Relaxed structures from a DFT study of interstitial F in amorphous In-Ga-Zn oxide (In:Ga:Zn = 1:2:1)

They can include metastable forms and reference structures, such as a clean host or a free molecule. Learned potentials proposed many of the starting structures, and made any amorphous part.

A periodic cell (FGa36In18O99Zn18, charge -1), relaxed in r2SCAN:
172
Lattice="12.9293 0 0 0 12.9293 0 0 0 12.9293" pbc="T T T"
O 7.887 0.911 0.042
Zn 5.051 2.192 0.086
O 11.541 5.864 0.101
O 6.356 11.294 0.27
In 5.583 5.357 0.441
Zn 12.54 7.523 0.417
F 9.326 11.203 0.367
Ga 4.799 12.379 0.465
In 9.503 5.798 0.642
Ga 2.471 10.712 0.584
O 4.494 7.422 0.727
O 0.993 3.928 0.77
O 11.294 9.008 0.832
In 5.545 9.326 0.805
Ga 7.898 12.201 0.845
O 0.67 0.577 1.039
O 3.663 4.694 1.129
Ga 12.027 1.506 1.281
O 10.286 1.037 1.416
O 5.125 0.903 1.547
O 9.194 7.723 1.456
In 2.722 6.672 1.558
O 1.054 7.785 1.593
O 4.104 10.841 1.552
O 1.271 10.787 1.967
O 7.513 2.357 2.515
O 6.044 4.949 2.481
O 9.174 4.92 2.539
Ga 10.519 8.79 2.519
Ga 0.821 12.48 2.541
Ga 0.907 3.613 2.633
Zn 7.857 8.133 2.745
O 6.115 8.799 2.675
O 7.776 12.544 2.662
O 12.381 2.476 2.808
Zn 0.633 9.162 2.822
Zn 9.151 1.404 2.886
Ga 7.583 4.107 3.028
O 9.017 9.764 3.043
Ga 6.224 1.067 3.099
O 2.484 2.865 3.272
In 4.158 4.279 3.259
Zn 3.678 11.445 3.402
O 11.071 7.167 3.47
O 12.22 12.764 3.482
O 0.465 5.077 3.608
O 3.318 6.206 3.588
O 11.821 9.598 3.735
O 2.187 12.797 3.745
O 4.95 2.436 3.862
Ga 9.738 5.97 3.948
Ga 8.342 11.192 3.899
Ga 3.337 1.384 4.116
O 4.749 12.904 4.086
O 8.39 7.138 4.326
Ga 5.642 9.35 4.36
O 3.868 9.832 4.436
Ga 11.872 1.547 4.471
O 0.988 8.156 4.516
O 10.039 1.748 4.561
O 6.714 10.788 4.716
O 7.047 1.061 4.891
O 7.641 4.145 4.881
Ga 12.032 7.912 4.895
In 1.65 6.102 5.02
In 11.671 11.319 4.956
O 9.614 11.866 5.026
Zn 12.053 4.642 5.066
Zn 4.662 6.598 5.17
O 10.188 4.922 5.367
O 6.004 7.892 5.416
O 12.721 2.904 5.453
O 4.79 4.682 5.504
In 6.065 2.962 5.579
In 2.358 9.241 5.714
O 0.852 10.768 5.739
Zn 1.312 12.671 5.742
In 5.916 12.423 5.843
O 2.523 1.399 5.93
O 12.628 6.345 5.943
O 12.338 0.41 5.987
In 8.842 0.773 5.994
Ga 7.754 7.505 5.967
O 3.078 7.231 6.245
O 2.075 4.416 6.267
Ga 8.703 4.367 6.431
O 10.982 8.345 6.356
Ga 1.295 2.807 6.46
O 5.018 1.596 6.955
O 8.089 8.993 7.032
O 4.316 11.851 7.007
O 7.634 12.317 7.012
Zn 3.681 4.861 7.122
O 8.029 6.049 7.072
O 11.47 11.232 7.106
O 7.478 2.824 7.189
Ga 3.515 0.526 7.457
Ga 11.43 0.128 7.609
In 10.045 9.739 7.615
O 9.949 1.215 7.76
In 12.12 7.125 7.841
O 2.33 9.387 7.807
O 1.741 12.491 7.768
O 4.924 8.592 8.042
In 0.555 10.639 8.005
O 9.541 4.239 8.131
Ga 3.226 7.591 8.21
Ga 6.168 2.153 8.341
O 0.997 2.474 8.25
Zn 4.312 10.415 8.294
Ga 6.72 8.817 8.355
O 1.149 6.784 8.505
O 4.046 5.908 8.594
O 11.901 9.132 8.697
Ga 8.759 6.007 8.823
Ga 7.629 11.908 8.79
O 9.428 11.238 8.937
Ga 9.752 2.654 9.015
O 12.397 0.001 9.141
Ga 1.246 0.798 9.084
O 6.551 0.567 9.163
O 10.546 6.582 9.169
O 6.495 10.475 9.157
O 3.219 1.075 9.281
O 5.183 3.308 9.367
O 7.724 7.667 9.367
Zn 0.223 3.573 9.661
Zn 5.491 5.212 9.694
O 11.405 2.584 9.821
O 3.604 10.963 9.985
O 7.566 5.198 10.059
Zn 3.469 2.869 10.185
O 2.951 7.969 10.186
O 0.751 10.393 10.205
O 8.507 2.431 10.484
In 1.404 6.285 10.467
Ga 12.175 9.363 10.518
O 2.04 4.144 10.624
Ga 2.43 9.741 10.604
Zn 3.831 12.686 10.631
O 12.494 5.079 10.698
Ga 11.984 1.087 10.76
Ga 9.758 11.526 10.784
O 0.907 1.166 10.895
O 7.936 11.922 10.854
Ga 11.196 6.43 10.985
In 7.065 0.934 11.1
O 12.614 7.726 11.249
Zn 6.754 10.347 11.198
O 10.511 0.175 11.341
O 5.254 6.227 11.345
O 10.61 9.968 11.271
In 7.28 7.328 11.356
Ga 7.804 4.111 11.539
O 9.659 7.166 11.713
O 5.399 8.937 11.672
O 5.161 0.485 11.787
Ga 4.001 7.578 11.758
O 3.258 2.517 12.272
O 6.21 3.503 12.288
O 2.435 6.211 12.301
O 7.908 9.122 12.298
O 2.573 9.32 12.394
In 9.685 1.883 12.5
O 11.831 2.288 12.507
O 9.376 3.946 12.496
Zn 1.915 1.095 12.566
Ga 2.466 4.228 12.577
Zn 12.317 4.175 12.552
Ga 9.714 8.854 12.683
O 2.974 12.312 12.657
O 7.516 5.837 12.807

A periodic cell (FGa36In18O99Zn18, charge -1), relaxed in HSE06:
172
Lattice="12.9293 0 0 0 12.9293 0 0 0 12.9293" pbc="T T T"
O 7.901 0.901 0.031
Zn 5.053 2.191 0.071
O 11.526 5.861 0.106
O 6.357 11.293 0.283
In 5.59 5.363 0.439
Zn 12.535 7.519 0.417
F 9.322 11.207 0.391
Ga 4.811 12.389 0.463
In 9.498 5.797 0.642
Ga 2.467 10.736 0.58
O 4.482 7.426 0.726
O 1 3.938 0.78
O 11.29 9.002 0.839
In 5.502 9.339 0.818
Ga 7.895 12.203 0.853
O 0.662 0.565 1.042
O 3.669 4.706 1.119
Ga 12.03 1.507 1.277
O 10.291 1.052 1.415
O 9.193 7.723 1.449
O 5.142 0.905 1.544
In 2.725 6.668 1.546
O 1.056 7.762 1.594
O 4.097 10.858 1.55
O 1.279 10.792 1.971
O 7.511 2.357 2.532
O 6.035 4.938 2.472
O 9.154 4.936 2.538
Ga 10.513 8.787 2.521
Ga 0.817 12.478 2.546
Ga 0.908 3.612 2.642
Zn 7.857 8.134 2.744
O 6.116 8.82 2.667
O 7.784 12.542 2.668
O 12.4 2.455 2.811
Zn 0.627 9.152 2.809
Zn 9.147 1.394 2.883
Ga 7.575 4.108 3.03
Ga 6.216 1.08 3.109
O 9.018 9.755 3.055
O 2.491 2.872 3.272
In 4.158 4.279 3.251
Zn 3.675 11.453 3.409
O 11.057 7.172 3.482
O 12.226 12.75 3.498
O 0.456 5.062 3.625
O 3.301 6.191 3.575
O 11.821 9.595 3.738
O 2.184 12.806 3.745
O 4.944 2.442 3.871
Ga 8.34 11.186 3.897
Ga 9.726 5.972 3.95
Ga 3.332 1.391 4.124
O 4.746 12.915 4.091
O 8.384 7.141 4.332
Ga 5.64 9.354 4.356
O 3.868 9.839 4.447
Ga 11.87 1.537 4.474
O 0.984 8.15 4.517
O 10.039 1.72 4.562
O 6.71 10.792 4.713
O 7.042 1.062 4.905
O 7.627 4.144 4.879
Ga 12.03 7.909 4.898
In 1.64 6.098 5.014
In 11.671 11.309 4.957
O 9.616 11.848 5.025
Zn 12.044 4.637 5.09
Zn 4.655 6.598 5.153
O 10.171 4.912 5.357
O 6.004 7.892 5.4
O 12.712 2.893 5.461
O 4.784 4.684 5.494
In 6.056 2.968 5.583
In 2.354 9.226 5.704
O 0.855 10.755 5.749
Zn 1.306 12.665 5.747
In 5.918 12.424 5.838
O 2.518 1.403 5.933
O 12.335 0.402 5.987
In 8.846 0.745 5.981
O 12.624 6.349 5.951
Ga 7.748 7.506 5.97
O 3.073 7.224 6.237
O 2.058 4.42 6.267
Ga 8.686 4.371 6.43
O 10.998 8.351 6.364
Ga 1.288 2.809 6.461
O 5.005 1.621 6.968
O 8.102 8.98 7.044
O 4.332 11.874 7.014
O 7.628 12.315 7.005
Zn 3.669 4.88 7.104
O 8.034 6.054 7.072
O 11.476 11.228 7.101
O 7.443 2.864 7.194
Ga 3.515 0.537 7.457
Ga 11.429 0.124 7.602
In 10.058 9.738 7.612
O 9.943 1.208 7.746
In 12.119 7.127 7.844
O 2.339 9.377 7.788
O 1.737 12.487 7.768
O 4.939 8.605 8.031
In 0.567 10.625 7.992
O 9.528 4.228 8.125
O 0.998 2.474 8.249
Ga 3.255 7.604 8.207
Ga 6.16 2.165 8.347
Zn 4.316 10.425 8.291
Ga 6.731 8.818 8.364
O 1.127 6.786 8.526
O 4.057 5.92 8.579
O 11.899 9.131 8.692
Ga 8.762 5.994 8.823
Ga 7.635 11.904 8.781
O 9.43 11.228 8.929
Ga 9.747 2.647 9.008
O 12.389 0.016 9.132
Ga 1.238 0.798 9.075
O 6.586 0.583 9.157
O 10.551 6.563 9.165
O 6.51 10.473 9.161
O 3.21 1.069 9.28
O 5.182 3.309 9.389
O 7.704 7.644 9.37
Zn 0.22 3.573 9.663
Zn 5.495 5.217 9.696
O 11.399 2.585 9.813
O 3.605 10.964 9.982
O 7.582 5.189 10.068
Zn 3.462 2.863 10.19
O 2.964 7.975 10.188
O 0.759 10.377 10.176
O 8.513 2.425 10.49
In 1.407 6.283 10.47
Ga 12.181 9.36 10.508
O 2.039 4.148 10.631
Ga 2.437 9.743 10.604
Zn 3.835 12.687 10.633
Ga 11.977 1.09 10.748
O 12.5 5.082 10.71
Ga 9.769 11.526 10.773
O 7.95 11.915 10.844
O 0.897 1.158 10.887
Ga 11.203 6.428 10.981
In 7.09 0.912 11.094
O 12.61 7.728 11.247
Zn 6.766 10.34 11.206
O 10.512 0.179 11.334
O 5.277 6.243 11.348
O 10.631 9.98 11.273
In 7.305 7.32 11.36
Ga 7.803 4.101 11.544
O 9.672 7.16 11.71
O 5.392 8.953 11.704
O 5.183 0.484 11.78
Ga 4.018 7.578 11.752
O 3.251 2.518 12.276
O 6.209 3.523 12.306
O 2.445 6.211 12.288
O 7.935 9.115 12.259
O 2.555 9.348 12.393
In 9.691 1.882 12.503
O 11.829 2.291 12.509
O 9.357 3.934 12.518
Zn 1.902 1.093 12.562
Ga 2.467 4.23 12.578
Zn 12.322 4.181 12.563
Ga 9.728 8.845 12.674
O 2.989 12.326 12.655
O 7.519 5.848 12.813
